Relaxed surfaces of Si (Cmcm)

Miller indices refer to the conventional cell with roughly a = 3.8 Å, b = 10.7 Å, c = 12.7 Å. A slab's termination, or an adsorbate's site, needn't be the most stable one. Unless it was free, the lattice is the bulk crystal's, which may come from another functional.

A (243) slab (Si96), relaxed in r2SCAN:
96
Lattice="13.1749 0 0 -3.247 13.5192 0 0 0 25.0844" pbc="T T F"
Si 7.875 3.717 7.409
Si 5.71 4.609 7.42
Si 9.947 7.712 7.376
Si 1.589 5.61 7.501
Si 3.219 1.243 7.692
Si -0.185 3.972 7.686
Si -1.23 11.09 7.717
Si 3.073 9.278 7.869
Si 0.544 12.592 8.045
Si -1.09 8.757 8.13
Si 4.83 12.749 8.113
Si 9.385 5.422 8.199
Si 1.098 2.153 8.326
Si 2.742 11.613 8.334
Si 1.153 7.866 8.353
Si 8.269 1.544 8.59
Si 4.668 2.793 8.628
Si 6.223 11.169 8.869
Si 11.034 4.043 9.132
Si 5.104 9.14 9.212
Si 7.129 5.305 9.257
Si -2.769 11.98 9.289
Si 8.926 8.555 9.353
Si 1.428 4.456 9.54
Si 8.407 10.842 9.726
Si 6.342 1.823 9.877
Si 6.859 7.569 9.919
Si 0.542 0.688 10.06
Si 9.939 2.171 10.117
Si -1.265 10.363 10.123
Si 3.26 3.35 10.487
Si -0.604 4.778 10.745
Si 1.218 8.061 10.728
Si 2.714 11.496 10.717
Si 6.809 3.831 11.044
Si 10.668 8.5 10.952
Si 11.732 1.172 11.222
Si 0.762 10.311 11.263
Si 4.345 9.873 11.358
Si 5.982 0.183 11.508
Si -0.74 6.99 11.489
Si 2.167 1.523 11.592
Si 8.652 2.862 12.039
Si 4.771 4.233 12.141
Si 3.132 7.987 12.103
Si 8.25 10.9 12.13
Si 6.73 7.534 12.305
Si 12.231 3.185 12.41
Si 4.004 0.637 12.675
Si 6.259 9.807 12.78
Si 8.218 13.109 12.944
Si 7.583 0.96 13.046
Si 4.738 6.442 12.954
Si 9.856 9.355 12.981
Si 0.893 2.3 13.492
Si 10.253 3.639 13.577
Si 0.554 10.352 13.595
Si 8.643 7.469 13.726
Si -0.949 7.031 13.821
Si 4.503 2.65 13.862
Si 6.179 13.511 14.041
Si 2.32 8.841 14.132
Si 0.417 12.564 14.339
Si 10.274 5.846 14.368
Si -1.405 9.281 14.356
Si 12.975 0.472 14.598
Si 6.296 1.651 14.967
Si 2.518 3.135 15.024
Si 1.078 6.979 14.961
Si 9.893 2 15.208
Si 6.129 9.772 15.165
Si 4.581 6.499 15.358
Si -1.615 12.885 15.544
Si 4.062 8.786 15.731
Si 2.582 5.361 15.795
Si 5.859 12.037 15.828
Si 7.885 8.201 15.873
Si 1.954 13.298 15.953
Si 6.765 6.172 16.215
Si 11.567 1.029 16.456
Si 7.966 2.278 16.494
Si -1.34 9.476 16.732
Si 1.962 1.669 16.758
Si 10.246 5.728 16.751
Si 3.604 11.92 16.885
Si 8.158 4.592 16.971
Si -0.73 4.75 17.04
Si 0.904 8.585 16.954
Si 9.915 8.063 17.215
Si -0.159 2.579 17.393
Si 1.043 6.252 17.368
Si -0.002 13.37 17.398
Si -1.776 11.732 17.584
Si 8.36 0.105 17.676
Si 3.041 9.629 17.709
Si 7.279 12.732 17.665

A (113) slab (Si48), relaxed in r2SCAN:
48
Lattice="5.6914 0 0 -1.825 16.6734 0 0 0 24.1506" pbc="T T F"
Si -0.042 2.755 7.054
Si 0.041 5.126 7.332
Si -0.059 9.198 7.649
Si 1.563 10.819 7.903
Si 3.875 10.77 8.151
Si 2.766 14.493 8.165
Si 1.945 2.505 8.254
Si -1.273 13.018 8.338
Si 4.107 1.735 8.488
Si 1.978 4.779 8.533
Si 1.035 12.993 8.564
Si 4.192 5.346 9.119
Si 2.709 16.368 9.558
Si 0.331 8.724 9.969
Si 4.578 3.298 10.235
Si 1.102 2.534 10.506
Si 3.261 10.724 10.499
Si 4.371 7.16 10.587
Si 1.383 12.149 10.779
Si 2.462 8.535 10.922
Si 0.673 0.225 10.96
Si 1.026 16.059 11.195
Si -0.257 10.564 11.357
Si 2.975 2.969 11.911
Si 1.427 13.993 12.24
Si 4.66 6.398 12.793
Si 3.377 0.903 12.956
Si 5.555 0.064 13.19
Si 1.941 8.427 13.229
Si 3.019 4.813 13.371
Si 0.032 9.802 13.563
Si 3.301 14.428 13.645
Si 1.141 6.238 13.652
Si -0.176 13.663 13.916
Si 4.072 8.238 14.182
Si 1.694 0.594 14.593
Si 0.211 11.616 15.031
Si 3.367 3.969 15.587
Si 2.425 12.183 15.618
Si 0.295 15.227 15.663
Si -0.016 3.944 15.812
Si 2.458 14.457 15.897
Si 1.637 2.469 15.985
Si 0.527 6.192 16
Si 2.839 6.143 16.248
Si 4.462 7.764 16.502
Si 4.362 11.836 16.818
Si -1.247 14.207 17.096

A (011) slab (Si36), relaxed in r2SCAN:
36
Lattice="3.8301 0 0 0 16.6078 0 0 0 24.9881" pbc="T T F"
Si 0 6.717 7.245
Si 0 13.333 7.531
Si 0 1.218 7.659
Si 1.915 14.434 8.011
Si 0 8.967 8.166
Si 1.915 5.92 8.331
Si 1.915 0.089 8.452
Si 0 11.292 8.648
Si 1.915 8.112 9.23
Si 0 2.774 9.401
Si 1.915 4.08 9.757
Si 1.915 11.278 10.015
Si 1.915 0.118 10.887
Si 0 1.403 11.338
Si 1.915 9.243 11.254
Si 1.915 12.564 11.95
Si 1.915 4.413 12.13
Si 1.915 14.908 12.381
Si 0 9.306 12.607
Si 0 3.194 12.858
Si 0 11.65 13.038
Si 1.915 6.203 13.651
Si 0 14.971 13.734
Si 0 7.488 14.101
Si 0 12.937 14.973
Si 0 3.526 15.231
Si 1.915 4.832 15.587
Si 0 16.102 15.758
Si 1.915 12.923 16.34
Si 0 7.517 16.536
Si 0 1.686 16.657
Si 1.915 15.247 16.822
Si 0 9.781 16.977
Si 1.915 6.388 17.329
Si 1.915 10.881 17.457
Si 1.915 0.89 17.743

A (154) slab (Si84), relaxed in r2SCAN:
84
Lattice="10.9733 0 0 2.3956 14.728 0 0 0 25.045" pbc="T T F"
Si 10.436 9.311 7.385
Si 4.558 9.783 7.52
Si 4.445 13.437 7.515
Si 6.101 5.772 7.813
Si 4.578 2.147 7.911
Si 7.944 4.419 8.083
Si 2.616 0.874 8.155
Si 11.223 11.46 8.184
Si 5.692 11.648 8.194
Si 10.433 4.169 8.345
Si 5.949 8.048 8.511
Si 2.369 12.795 8.494
Si 6.912 2.354 8.645
Si 4.27 4.434 8.556
Si 0.59 2.031 8.739
Si 8.219 8.925 8.749
Si 1.971 5.093 8.999
Si 3.008 10.625 9.22
Si 12.003 9.183 9.265
Si 7.604 11.08 9.464
Si 10.495 0.115 9.673
Si 8.285 0.947 10.02
Si 2.228 7.203 10.03
Si 9.783 11.887 10.036
Si 5.37 3.188 10.243
Si 3.894 1.268 10.259
Si 1.181 3.523 10.517
Si 4.543 7.801 10.465
Si 9.972 4.277 10.677
Si 8.882 8.296 10.903
Si 10.624 9.867 11.061
Si 4.136 10.042 11.187
Si 9.629 13.931 11.165
Si 6.357 10.828 11.506
Si 8.719 2.581 11.689
Si 7.457 14.589 11.69
Si 0.59 0.25 11.839
Si 2.235 1.943 11.771
Si 9.85 6.324 11.773
Si 12.072 6.977 12.09
Si 6.569 3.316 12.321
Si 5.57 7.26 12.527
Si 7.296 8.89 12.518
Si 6.297 12.833 12.724
Si 11.768 9.173 12.955
Si 9.88 1.172 13.206
Si 3.016 9.826 13.272
Si 10.631 14.207 13.274
Si 5.409 1.561 13.355
Si 4.148 13.568 13.356
Si 6.51 5.322 13.539
Si 3.238 2.219 13.88
Si 8.731 6.107 13.858
Si 2.243 6.283 13.984
Si 3.984 7.854 14.142
Si 2.895 11.873 14.368
Si 11.685 12.626 14.528
Si 8.323 8.349 14.58
Si 6.577 0.154 14.786
Si 7.497 12.962 14.802
Si 2.186 0.475 15.025
Si 3.083 4.263 15.009
Si 10.638 8.946 15.015
Si 10.949 1.307 15.372
Si 5.262 5.07 15.581
Si 9.858 5.525 15.825
Si 11.837 6.967 15.78
Si 10.896 11.057 16.046
Si 4.648 7.225 16.296
Si 12.276 14.118 16.306
Si 5.954 13.796 16.4
Si 6.918 8.102 16.534
Si 8.596 11.716 16.489
Si 10.498 3.354 16.551
Si 2.433 11.98 16.7
Si 7.855 0.547 16.89
Si 7.174 4.501 16.851
Si 1.643 4.69 16.861
Si 4.922 11.731 16.962
Si 8.289 14.003 17.134
Si 6.765 10.377 17.232
Si 8.422 2.713 17.53
Si 8.308 6.367 17.525
Si 2.431 6.839 17.66

A (152) slab (Si72), relaxed in r2SCAN:
72
Lattice="10.9733 0 0 -4.2888 13.2257 0 0 0 24.3508" pbc="T T F"
Si 6.284 10.33 6.896
Si 3.024 4.229 7.048
Si 1.123 11.172 7.622
Si 2.87 12.648 7.802
Si 6.911 1.623 8.013
Si 4.755 2.643 8.03
Si 8.972 6.108 7.957
Si 6.748 6.054 8.144
Si 6.369 8.341 8.244
Si 1.181 3.462 8.296
Si 4.417 10.991 8.283
Si -2.757 10.781 8.456
Si -2.318 8.372 8.733
Si 2.457 9.605 8.771
Si -0.686 11.972 8.871
Si -0.974 4.316 9.125
Si 5.358 4.545 9.282
Si 3.118 5.282 9.306
Si 3.905 1.038 9.557
Si 8.321 2.591 9.661
Si 1.748 1.863 9.86
Si 3.093 7.589 9.978
Si 0.521 10.372 10.22
Si 5.308 8.351 10.304
Si 5.114 10.703 10.471
Si -3.631 11.401 10.631
Si -1.098 8.646 10.661
Si 6.538 3.515 11.011
Si 2.077 3.964 11
Si 0.544 0.477 11.296
Si -0.103 4.71 11.324
Si 9.351 1.414 11.492
Si 4.913 1.822 11.575
Si -0.1 6.951 11.955
Si -2.687 9.77 12.028
Si 2.056 7.811 12.094
Si 6.473 8.214 12.323
Si 1.731 10.173 12.257
Si 3.886 11.033 12.396
Si 3.163 2.936 12.776
Si 9.698 3.344 12.858
Si 8.178 0.048 13.027
Si 7.531 4.281 13.055
Si 1.537 1.243 13.339
Si 5.999 0.794 13.35
Si 7.418 6.583 13.72
Si 4.884 9.338 13.689
Si -1.327 7.281 13.88
Si -1.522 9.633 14.046
Si 3.265 7.612 14.131
Si 0.693 10.395 14.373
Si 6.327 2.895 14.491
Si -0.246 2.168 14.689
Si 4.171 3.721 14.793
Si 0.668 12.703 15.045
Si 2.718 0.214 15.069
Si 9.049 0.442 15.226
Si 4.472 6.012 15.479
Si 1.329 8.379 15.58
Si 6.104 9.612 15.618
Si 6.543 7.203 15.894
Si 6.895 1.297 16.055
Si -0.631 6.993 16.068
Si -2.582 9.643 16.107
Si -2.962 11.93 16.207
Si 3.32 2.116 16.321
Si 1.164 3.135 16.338
Si 5.787 11.876 16.394
Si 0.916 5.336 16.548
Si 2.663 6.812 16.729
Si 5.051 0.529 17.303
Si 8.476 7.654 17.454

A (134) slab (Si72), relaxed in r2SCAN:
72
Lattice="7.857 0 0 3.3458 16.4359 0 0 0 25.6087" pbc="T T F"
Si 4.986 15.746 6.777
Si 10.025 11.923 7.122
Si 2.06 1.483 7.616
Si 8.52 10.224 7.747
Si 6.213 1.154 7.761
Si 2.974 6.048 7.777
Si 1.806 8.19 7.935
Si 10.766 15.648 7.889
Si 3.138 10.085 8.117
Si 8.063 2.543 8.571
Si 4.906 7.028 8.58
Si 4.064 1.045 8.794
Si 9.874 13.633 8.813
Si 6.173 15.438 8.795
Si 4.889 9.236 9.365
Si 7.045 10.134 9.586
Si 6.779 6.313 9.781
Si 7.734 13.973 9.791
Si 7.534 0.703 9.908
Si 8.267 8.155 9.89
Si 8.169 4.398 10.051
Si 2.48 5.421 10.082
Si 4.655 15.61 10.628
Si 5.349 0.995 10.774
Si 3.3 13.673 10.839
Si 7.027 12.028 10.953
Si 2.074 7.421 11.319
Si 4.178 8.498 11.497
Si 8.053 15.382 11.698
Si 3.996 4.73 11.782
Si 5.517 6.545 11.785
Si 4.873 12.294 11.877
Si 5.378 2.85 12.164
Si 7.525 3.781 12.244
Si 5.923 15.716 12.636
Si 9.651 13.994 12.671
Si 8.318 12.055 12.937
Si 4.189 10.334 12.973
Si 7.099 5.833 13.365
Si 1.388 6.764 13.445
Si 5.24 13.756 13.732
Si 1.25 3.069 13.824
Si 2.771 4.884 13.827
Si 9.916 10.668 13.911
Si 2.588 1.116 14.112
Si 4.693 2.193 14.29
Si 3.086 14.022 14.656
Si 9.275 8.618 14.835
Si 6.813 12.377 14.77
Si 5.457 10.44 14.98
Si 4.287 4.193 15.526
Si 6.455 5.216 15.558
Si 6.356 1.459 15.719
Si 7.09 8.911 15.701
Si 7.844 3.301 15.828
Si 10.236 12.076 15.818
Si 10.924 15.916 16.023
Si 1.878 0.378 16.243
Si 2.703 8.569 16.814
Si 3.939 10.611 16.814
Si 8.095 12.417 16.796
Si 1.861 2.586 17.029
Si 6.561 7.071 17.038
Si 6.975 15.965 17.492
Si 4.961 1.424 17.674
Si 7.203 10.402 17.719
Si 3.793 3.566 17.831
Si 8.411 8.46 17.848
Si 9.449 15.826 17.862
Si 4.706 8.131 17.992
Si 7.945 14.127 18.487
Si 5.127 10.304 18.831

A (136) slab (Si84), relaxed in r2SCAN with the first 31 atoms held:
84
Lattice="7.857 0 0 1.0902 20.1658 0 0 0 25.0396" pbc="T T F"
Si 7.522 0.989 10.476
Si 5.537 3.804 10.573
Si 3.011 14.549 10.619
Si 4.177 5.754 10.665
Si 6.978 9.265 10.85
Si 3.282 10.979 11.133
Si 4.575 12.96 11.323
Si 0.879 14.675 11.605
Si 4.846 9.391 11.837
Si 3.68 18.186 11.791
Si 2.32 20.136 11.883
Si 7.102 2.785 11.98
Si 5.811 19.124 12.12
Si 2.737 1.773 12.217
Si 1.377 3.723 12.309
Si 8.067 12.518 12.263
Si 4.177 7.234 12.494
Si 8.338 8.948 12.777
Si 1.775 10.929 12.966
Si 5.935 12.644 13.249
Si 0.879 16.155 13.434
Si 2.046 7.36 13.48
Si 7.376 18.105 13.526
Si 4.301 0.754 13.623
Si 3.011 17.093 13.763
Si 5.266 10.487 13.906
Si 8.883 19.908 13.86
Si 6.433 1.692 13.952
Si 1.377 5.203 14.137
Si 5.537 6.917 14.42
Si 6.831 8.898 14.61
Si 3.001 4.005 6.648
Si 6.298 15.585 6.621
Si 8.832 19.382 7.095
Si 1.852 6.076 7.159
Si 0.599 8.045 7.347
Si 2.078 9.87 7.312
Si 4.954 4.738 7.607
Si 3.134 7.94 7.776
Si 4.911 14.031 7.756
Si 8.515 15.287 7.867
Si 0.319 1.643 8.35
Si 2.558 13.757 8.417
Si 6.857 3.733 8.532
Si 1.561 17.451 8.54
Si 2.398 2.857 8.715
Si 4.926 6.813 8.69
Si 7.228 18.489 8.692
Si 5.717 16.584 8.841
Si 0.405 5.619 9.034
Si 2.016 11.46 9.115
Si 7.04 7.635 9.169
Si 6.053 13.005 9.517
Si 7.228 15.048 9.823
Si 3.505 16.785 9.897
Si 7.691 11.439 10.129
Si 4.028 1.956 10.192
Si 6.539 20.155 10.18
Si 2.092 4.658 10.296
Si 3.089 10.554 14.914
Si 5.892 14.195 14.998
Si 7.117 5.269 15.144
Si 4.663 16.2 15.103
Si 2.549 18.849 15.319
Si 8.012 15.056 15.404
Si 2.355 8.41 15.609
Si 6.085 18.066 15.583
Si 4.581 20.02 15.638
Si 6.603 3.063 15.822
Si 3.052 5.063 15.857
Si 4.146 7.04 16.3
Si 1.93 13.954 16.367
Si 7.995 17.107 16.534
Si 2.915 1.917 16.722
Si 8.071 8.644 16.664
Si 2.919 11.985 16.829
Si 4.43 13.783 16.797
Si 4.562 3.623 16.959
Si 3.232 15.791 16.994
Si 0.733 2.593 17.146
Si 1.16 4.854 17.224
Si 7.298 6.411 17.242
Si 2.074 17.878 17.514
Si 5.109 5.828 18.177

A (111) slab (Si36), relaxed in r2SCAN:
36
Lattice="5.6914 0 0 1.2888 13.1882 0 0 0 23.3002" pbc="T T F"
Si 5.745 6.282 6.965
Si 0.172 1.617 7.446
Si 5.741 3.95 7.897
Si 6.025 11.156 7.884
Si 1.873 0.287 8.027
Si 2.05 6.725 8.057
Si 4.183 0.224 8.3
Si 4.251 7.543 8.432
Si 2.491 11.341 8.765
Si 2.012 4.624 8.96
Si 4.409 9.894 9.013
Si 4.149 4.023 9.585
Si 4.604 6.219 10.362
Si 4.496 0.332 10.689
Si 1.103 5.589 10.955
Si 1.962 12.111 10.995
Si 4.567 2.571 11.35
Si 4.689 10.083 11.421
Si 2.949 6.672 11.95
Si 4.116 12.348 11.879
Si 0.722 3.654 12.345
Si 1.152 10.32 12.306
Si 3.02 8.911 12.612
Si 2.912 3.024 12.938
Si 3.368 5.219 13.715
Si 5.505 4.619 14.34
Si 4.397 12.537 14.287
Si 6.314 11.09 14.535
Si 3.265 1.699 14.868
Si 3.334 9.019 15
Si 5.467 2.517 15.244
Si 5.644 8.955 15.273
Si 1.776 5.292 15.404
Si 2.78 11.274 15.416
Si 1.653 7.626 15.854
Si 1.771 2.961 16.335

A (025) slab (Si120), relaxed in r2SCAN with the first 44 atoms held:
120
Lattice="7.6603 0 0 1.9151 29.6485 0 0 0 25.1857" pbc="T T F"
Si 1.915 2.066 10.543
Si 5.745 2.066 10.543
Si 1.915 13.872 10.656
Si 5.745 13.872 10.656
Si 3.83 28.295 10.967
Si 7.66 28.295 10.967
Si 3.83 5.031 11.446
Si 7.66 5.031 11.446
Si 1.915 19.454 11.757
Si 5.745 19.454 11.757
Si 3.83 1.611 11.87
Si 7.66 1.611 11.87
Si 3.83 23.052 12.023
Si 7.66 23.052 12.023
Si 1.915 28.902 12.19
Si 5.745 28.902 12.19
Si 1.915 21.721 12.33
Si 5.745 21.721 12.33
Si 3.83 16.449 12.377
Si 7.66 16.449 12.377
Si 3.83 9.268 12.516
Si 7.66 9.268 12.516
Si 1.915 15.118 12.683
Si 5.745 15.118 12.683
Si 3.83 6.91 12.836
Si 7.66 6.91 12.836
Si 3.83 18.716 12.95
Si 7.66 18.716 12.95
Si 3.83 3.491 13.26
Si 7.66 3.491 13.26
Si 1.915 9.875 13.739
Si 5.745 9.875 13.739
Si 3.83 24.298 14.05
Si 7.66 24.298 14.05
Si 1.915 6.455 14.163
Si 5.745 6.455 14.163
Si 1.915 27.896 14.317
Si 5.745 27.896 14.317
Si 1.915 4.098 14.484
Si 5.745 4.098 14.484
Si 3.83 26.565 14.623
Si 7.66 26.565 14.623
Si 1.915 21.294 14.67
Si 5.745 21.294 14.67
Si 5.642 9.918 6.645
Si 3.996 13.73 7.209
Si 8.43 25.651 7.254
Si 2.135 12.365 7.545
Si 1.852 10.135 7.685
Si 5.632 12.04 7.668
Si 2.034 29.408 7.671
Si 7.646 13.16 7.798
Si 6.355 21.707 7.936
Si 7.388 9.249 8.109
Si 2.544 19.84 8.075
Si 3.957 9.217 8.18
Si 8.639 21.542 8.203
Si 1.89 5.781 8.34
Si 5.736 5.751 8.337
Si 2.218 27.139 8.264
Si 7.63 6.98 8.442
Si 4.833 20.072 8.429
Si 6.091 26.357 8.364
Si 5.893 28.823 8.367
Si 3.815 6.947 8.47
Si 1.662 23.74 8.473
Si 5.665 23.823 8.678
Si 1.936 0.162 9.118
Si 5.936 0.188 9.115
Si 3.828 14.578 9.428
Si 7.636 14.7 9.521
Si 3.971 26.37 9.639
Si 1.979 18.259 9.72
Si 5.644 18.262 9.705
Si 8.067 26.382 9.757
Si 3.629 24.061 9.857
Si 1.969 11.581 9.989
Si 5.848 11.648 10.037
Si 7.658 17.006 9.972
Si 7.594 24.142 10.014
Si 3.815 16.834 10.05
Si 1.916 4.426 10.237
Si 5.746 4.419 10.239
Si 3.931 10.294 10.35
Si 7.702 10.253 10.336
Si 1.952 14.017 14.823
Si 5.823 14.231 14.818
Si 3.877 19.956 14.966
Si 7.616 19.96 14.961
Si 5.859 11.819 15.101
Si 2.014 11.716 15.179
Si 5.76 23.543 15.175
Si 1.909 23.57 15.279
Si 2.033 8.315 15.574
Si 5.587 8.293 15.6
Si 3.851 14.726 16.032
Si 7.73 14.611 16.146
Si 3.847 1.55 16.236
Si 7.654 1.598 16.234
Si 7.629 9.098 16.295
Si 1.932 2.749 16.38
Si 5.739 2.79 16.405
Si 3.897 11.091 16.462
Si 7.728 11.413 16.488
Si 8.49 16.784 16.526
Si 5.955 28.921 16.541
Si 9.407 28.979 16.508
Si 3.058 16.818 16.643
Si 7.072 18.619 16.811
Si 4.48 18.651 16.829
Si 5.775 25.045 16.914
Si 7.806 26.144 16.994
Si 3.831 28.061 16.991
Si 3.83 8.794 17.085
Si 3.621 25.823 17.097
Si 4.878 12.986 17.291
Si 1.774 24.459 17.489
Si 7.172 13.166 18.031
Si 7.71 28.267 18.006
Si 5.789 18.506 18.705

A (025) slab (Si120), relaxed in r2SCAN with the first 44 atoms held:
120
Lattice="7.6603 0 0 1.9151 29.6485 0 0 0 25.1857" pbc="T T F"
Si 1.915 2.066 10.543
Si 5.745 2.066 10.543
Si 1.915 13.872 10.656
Si 5.745 13.872 10.656
Si 3.83 28.295 10.967
Si 7.66 28.295 10.967
Si 3.83 5.031 11.446
Si 7.66 5.031 11.446
Si 1.915 19.454 11.757
Si 5.745 19.454 11.757
Si 3.83 1.611 11.87
Si 7.66 1.611 11.87
Si 3.83 23.052 12.023
Si 7.66 23.052 12.023
Si 1.915 28.902 12.19
Si 5.745 28.902 12.19
Si 1.915 21.721 12.33
Si 5.745 21.721 12.33
Si 3.83 16.449 12.377
Si 7.66 16.449 12.377
Si 3.83 9.268 12.516
Si 7.66 9.268 12.516
Si 1.915 15.118 12.683
Si 5.745 15.118 12.683
Si 3.83 6.91 12.836
Si 7.66 6.91 12.836
Si 3.83 18.716 12.95
Si 7.66 18.716 12.95
Si 3.83 3.491 13.26
Si 7.66 3.491 13.26
Si 1.915 9.875 13.739
Si 5.745 9.875 13.739
Si 3.83 24.298 14.05
Si 7.66 24.298 14.05
Si 1.915 6.455 14.163
Si 5.745 6.455 14.163
Si 1.915 27.896 14.317
Si 5.745 27.896 14.317
Si 1.915 4.098 14.484
Si 5.745 4.098 14.484
Si 3.83 26.565 14.623
Si 7.66 26.565 14.623
Si 1.915 21.294 14.67
Si 5.745 21.294 14.67
Si 5.671 9.916 6.643
Si 3.958 13.724 7.21
Si 8.44 25.626 7.23
Si 2.102 12.353 7.563
Si 1.879 10.114 7.67
Si 5.6 12.044 7.657
Si 2.021 29.402 7.672
Si 7.613 13.163 7.794
Si 6.35 21.706 7.913
Si 7.414 9.243 8.111
Si 2.541 19.848 8.092
Si 3.984 9.207 8.163
Si 8.633 21.542 8.201
Si 5.74 5.741 8.331
Si 1.893 5.782 8.345
Si 2.188 27.127 8.256
Si 7.632 6.973 8.444
Si 4.831 20.077 8.428
Si 6.026 26.367 8.356
Si 5.877 28.83 8.361
Si 3.825 6.94 8.464
Si 1.67 23.733 8.473
Si 5.659 23.821 8.672
Si 1.924 0.163 9.117
Si 5.928 0.187 9.114
Si 3.831 14.578 9.431
Si 7.643 14.698 9.524
Si 3.939 26.371 9.641
Si 1.974 18.254 9.721
Si 5.64 18.264 9.704
Si 7.993 26.389 9.721
Si 3.627 24.054 9.857
Si 1.944 11.578 9.992
Si 5.821 11.646 10.038
Si 7.65 17.004 9.972
Si 7.589 24.137 10.005
Si 3.812 16.834 10.051
Si 1.915 4.425 10.238
Si 5.747 4.417 10.239
Si 3.907 10.286 10.341
Si 7.676 10.256 10.339
Si 1.955 14.018 14.822
Si 5.826 14.23 14.817
Si 3.877 19.955 14.967
Si 7.616 19.96 14.962
Si 5.851 11.818 15.102
Si 2.009 11.717 15.179
Si 5.759 23.543 15.177
Si 1.909 23.569 15.278
Si 2.04 8.314 15.576
Si 5.592 8.295 15.599
Si 3.852 14.727 16.032
Si 7.732 14.611 16.147
Si 3.854 1.555 16.234
Si 7.662 1.6 16.227
Si 7.636 9.096 16.298
Si 1.937 2.75 16.381
Si 5.745 2.79 16.402
Si 3.89 11.093 16.467
Si 7.722 11.413 16.489
Si 8.493 16.784 16.531
Si 5.968 28.927 16.541
Si 9.41 28.981 16.505
Si 3.059 16.819 16.645
Si 7.074 18.62 16.814
Si 4.482 18.653 16.832
Si 5.798 25.045 16.918
Si 7.826 26.148 17.005
Si 3.841 28.076 17
Si 3.837 8.796 17.088
Si 3.643 25.835 17.088
Si 4.877 12.988 17.294
Si 1.797 24.465 17.487
Si 7.172 13.168 18.033
Si 7.719 28.273 18.014
Si 5.791 18.506 18.708

A (061) slab (Si144), relaxed in r2SCAN with the first 56 atoms held:
144
Lattice="7.6603 0 0 1.9151 38.4318 0 0 0 24.073" pbc="T T F"
Si 1.915 19.99 10.123
Si 5.745 19.99 10.123
Si 3.83 23.167 10.137
Si 7.66 23.167 10.137
Si 1.915 13.623 10.398
Si 5.745 13.623 10.398
Si 3.83 34.721 10.523
Si 7.66 34.721 10.523
Si 1.915 33.319 10.562
Si 5.745 33.319 10.562
Si 1.915 15.984 10.687
Si 5.745 15.984 10.687
Si 3.83 6.441 10.948
Si 7.66 6.441 10.948
Si 1.915 9.618 10.962
Si 5.745 9.618 10.962
Si 3.83 4.111 11.276
Si 7.66 4.111 11.276
Si 1.915 28.418 11.252
Si 5.745 28.418 11.252
Si 3.83 12.935 11.578
Si 7.66 12.935 11.578
Si 3.83 27.06 11.602
Si 7.66 27.06 11.602
Si 1.915 7.428 11.892
Si 5.745 7.428 11.892
Si 3.83 10.605 11.906
Si 7.66 10.605 11.906
Si 1.915 1.062 12.167
Si 5.745 1.062 12.167
Si 1.915 20.757 12.331
Si 5.745 20.757 12.331
Si 3.83 22.159 12.292
Si 7.66 22.159 12.292
Si 1.915 3.423 12.456
Si 5.745 3.423 12.456
Si 1.915 32.311 12.717
Si 5.745 32.311 12.717
Si 3.83 35.488 12.731
Si 7.66 35.488 12.731
Si 1.915 15.857 13.021
Si 5.745 15.857 13.021
Si 1.915 29.982 13.045
Si 5.745 29.982 13.045
Si 3.83 0.373 13.347
Si 7.66 0.373 13.347
Si 3.83 14.498 13.371
Si 7.66 14.498 13.371
Si 3.83 33.298 13.661
Si 7.66 33.298 13.661
Si 1.915 36.476 13.675
Si 5.745 36.476 13.675
Si 3.83 26.932 13.936
Si 7.66 26.932 13.936
Si 3.83 9.598 14.061
Si 7.66 9.598 14.061
Si 1.586 21.869 6.738
Si 5.416 21.884 6.763
Si 0.693 3.083 7.083
Si 5.794 34.854 7.071
Si 3.212 3.163 7.151
Si 0.371 0.819 7.406
Si 3.472 20.622 7.417
Si 7.304 20.615 7.417
Si 3.999 0.948 7.453
Si 3.872 31.645 7.536
Si 7.635 31.616 7.5
Si 2.286 13.213 8.027
Si 6.111 13.211 8.035
Si 1.919 34.894 8.013
Si 7.889 38.224 8.053
Si 1.899 26.047 8.24
Si 5.773 32.783 8.243
Si 4.113 38.06 8.16
Si 4.23 14.62 8.289
Si 8.058 14.612 8.297
Si 1.909 32.577 8.312
Si 3.759 29.626 8.379
Si 7.72 29.617 8.395
Si 4.036 35.757 8.384
Si 7.522 35.886 8.37
Si 2.236 9.319 8.58
Si 6.071 9.325 8.569
Si 1.91 28.343 8.875
Si 5.734 28.592 8.882
Si 1.938 22.139 9.123
Si 5.765 22.155 9.136
Si 8.01 8.039 9.194
Si 4.186 8.055 9.212
Si 3.822 19.011 9.175
Si 7.652 19.01 9.182
Si 5.724 26.287 9.192
Si 3.564 2.575 9.441
Si 7.568 2.625 9.36
Si 3.838 16.66 9.506
Si 7.667 16.658 9.5
Si 5.609 1.313 9.818
Si 3.632 25.487 9.795
Si 7.821 25.49 9.8
Si 1.708 1.177 9.91
Si 1.913 8.178 14.093
Si 5.752 8.195 14.078
Si 3.82 29.283 14.27
Si 7.643 29.277 14.281
Si 5.984 19.736 14.478
Si 1.851 19.761 14.47
Si 3.781 23.077 14.508
Si 7.833 22.813 14.619
Si 7.599 2.197 14.848
Si 2.053 3.157 14.844
Si 5.49 3.163 14.842
Si 2.053 17.447 14.784
Si 5.531 17.454 14.797
Si 3.936 20.757 14.826
Si 5.867 23.995 14.88
Si 1.925 26.159 15.046
Si 5.747 26.256 15.096
Si 3.783 1.615 15.371
Si 7.616 16.688 15.449
Si 2.283 34.842 15.41
Si 6.111 34.863 15.41
Si 7.628 14.389 15.748
Si 1.956 23.902 15.723
Si 3.798 14.593 15.754
Si 7.735 20.702 15.769
Si 4.872 5.085 15.926
Si 2.667 5.062 15.972
Si 7.992 33.577 16.044
Si 4.171 33.575 16.051
Si 1.699 7.138 16.239
Si 5.817 7.159 16.213
Si 1.927 13.336 16.237
Si 5.665 13.336 16.244
Si 3.791 10.456 16.283
Si 3.79 16.911 16.344
Si 2.313 28.157 16.304
Si 7.624 10.097 16.39
Si 6.167 28.296 16.36
Si 3.751 8.173 16.559
Si 4.165 29.597 16.629
Si 8.079 29.616 16.639
Si 1.821 11.321 17.092
Si 5.765 11.316 17.091
Si 7.593 7.999 17.572
